Relaxed crystal structures

HgAu2SnTe4 (I-42m), relaxed in r2SCAN+rVV10:
{"group": "I-42m", "cell": {"a": 6.432, "c": 12.649}, "sites": [["Au", "4d", 0, 0.5, 0.25], ["Hg", "2a", 0, 0, 0], ["Sn", "2b", 0, 0, 0.5], ["Te", "8i", 0.2479, 0.2479, 0.3666]]}

HgAu2SiTe4 (P-4), relaxed in r2SCAN+rVV10:
{"group": "P-4", "cell": {"a": 6.134, "c": 6.475}, "sites": [["Si", "1a", 0, 0, 0], ["Hg", "1c", 0.5, 0.5, 0], ["Au", "2g", 0, 0.5, 0.326], ["Te", "4h", 0.2681, 0.1865, 0.2485]]}

Ag2CdSnPo4 (I-42m), relaxed in r2SCAN+rVV10:
{"group": "I-42m", "cell": {"a": 6.63, "c": 13.259}, "sites": [["Ag", "4d", 0, 0.5, 0.25], ["Cd", "2a", 0, 0, 0], ["Sn", "2b", 0, 0, 0.5], ["Po", "8i", 0.247, 0.247, 0.3696]]}

Ag2PbHgTe4 (R-3m), relaxed in r2SCAN+rVV10:
{"group": "R-3m", "cell": {"a": 4.251, "c": 41.703}, "sites": [["Pb", "3a", 0, 0, 0], ["Hg", "3b", 0, 0, 0.5], ["Ag", "6c", 0, 0, 0.2474], ["Te", "6c", 0, 0, 0.1241], ["Te", "6c", 0, 0, 0.3813]]}

Ag2HgSnTe4 (P-42m), relaxed in r2SCAN+rVV10:
{"group": "P-42m", "cell": {"a": 6.416, "c": 6.474}, "sites": [["Sn", "1a", 0, 0, 0], ["Hg", "1d", 0.5, 0.5, 0], ["Ag", "2f", 0.5, 0, 0.5], ["Te", "4n", 0.2478, 0.2478, 0.2578]]}

Ag2HgSnTe4 (P-42m), relaxed in r2SCAN+rVV10:
{"group": "P-42m", "cell": {"a": 6.438, "c": 19.305}, "sites": [["Sn", "1a", 0, 0, 0], ["Hg", "1d", 0.5, 0.5, 0], ["Ag", "4m", 0, 0.5, 0.1665], ["Sn", "2g", 0, 0, 0.3268], ["Ag", "2h", 0.5, 0.5, 0.3286], ["Hg", "2f", 0.5, 0, 0.5], ["Te", "4n", 0.248, 0.248, 0.086], ["Te", "4n", 0.2528, 0.2528, 0.7522], ["Te", "4n", 0.2538, 0.2538, 0.413]]}

Ag2HgSnTe4 (P-42m), relaxed in PBEsol:
{"group": "P-42m", "cell": {"a": 6.406, "c": 19.248}, "sites": [["Sn", "1a", 0, 0, 0], ["Hg", "1d", 0.5, 0.5, 0], ["Ag", "4m", 0, 0.5, 0.1664], ["Sn", "2g", 0, 0, 0.3261], ["Ag", "2h", 0.5, 0.5, 0.3282], ["Hg", "2f", 0.5, 0, 0.5], ["Te", "4n", 0.2502, 0.2502, 0.0873], ["Te", "4n", 0.2564, 0.2564, 0.7543], ["Te", "4n", 0.2569, 0.2569, 0.4128]]}

Ag2HgGeTe4 (P-42m), relaxed in r2SCAN+rVV10:
{"group": "P-42m", "cell": {"a": 6.325, "c": 19.047}, "sites": [["Ge", "1a", 0, 0, 0], ["Hg", "1d", 0.5, 0.5, 0], ["Ag", "4m", 0, 0.5, 0.1668], ["Ge", "2g", 0, 0, 0.328], ["Ag", "2h", 0.5, 0.5, 0.3281], ["Hg", "2f", 0.5, 0, 0.5], ["Te", "4n", 0.2372, 0.2372, 0.0827], ["Te", "4n", 0.2412, 0.2412, 0.7487], ["Te", "4n", 0.2449, 0.2449, 0.4095]]}

Ag2HgSiTe4 (P-42m), relaxed in r2SCAN+rVV10:
{"group": "P-42m", "cell": {"a": 6.283, "c": 18.918}, "sites": [["Si", "1a", 0, 0, 0], ["Hg", "1d", 0.5, 0.5, 0], ["Ag", "4m", 0, 0.5, 0.1672], ["Si", "2g", 0, 0, 0.3291], ["Ag", "2h", 0.5, 0.5, 0.3279], ["Hg", "2f", 0.5, 0, 0.5], ["Te", "4n", 0.2301, 0.2301, 0.0806], ["Te", "4n", 0.2333, 0.2333, 0.7454], ["Te", "4n", 0.2387, 0.2387, 0.4077]]}

Ag2HgSnTe4 (P3m1), relaxed in r2SCAN+rVV10:
{"group": "P3m1", "cell": {"a": 4.336, "c": 14.679}, "sites": [["Te", "1a", 0, 0, 0], ["Sn", "1b", "1/3", "2/3", 0.1144], ["Te", "1c", "2/3", "1/3", 0.236], ["Ag", "1a", 0, 0, 0.3477], ["Te", "1b", "1/3", "2/3", 0.4562], ["Ag", "1c", "2/3", "1/3", 0.5417], ["Te", "1c", "2/3", "1/3", 0.7272], ["Hg", "1a", 0, 0, 0.8077]]}

Ag2HgSnTe4 (Pmn21), relaxed in r2SCAN+rVV10:
{"group": "Pmn2_1", "cell": {"a": 9.038, "b": 7.852, "c": 7.504}, "sites": [["Ag", "4b", 0.2533, 0.3244, 0], ["Hg", "2a", 0, 0.8498, -0.0197], ["Sn", "2a", 0, 0.1635, 0.4851], ["Te", "4b", 0.2475, 0.3418, 0.366], ["Te", "2a", 0, 0.8324, 0.361], ["Te", "2a", 0, 0.1854, 0.8558]]}

Ag2HgGeTe4 (Pmn21), relaxed in r2SCAN+rVV10:
{"group": "Pmn2_1", "cell": {"a": 8.844, "b": 7.727, "c": 7.396}, "sites": [["Ag", "4b", 0.255, 0.3206, 0], ["Hg", "2a", 0, 0.8531, -0.0243], ["Ge", "2a", 0, 0.1679, 0.4825], ["Te", "4b", 0.2369, 0.3392, 0.3691], ["Te", "2a", 0, 0.8532, 0.3628], ["Te", "2a", 0, 0.1894, 0.8353]]}
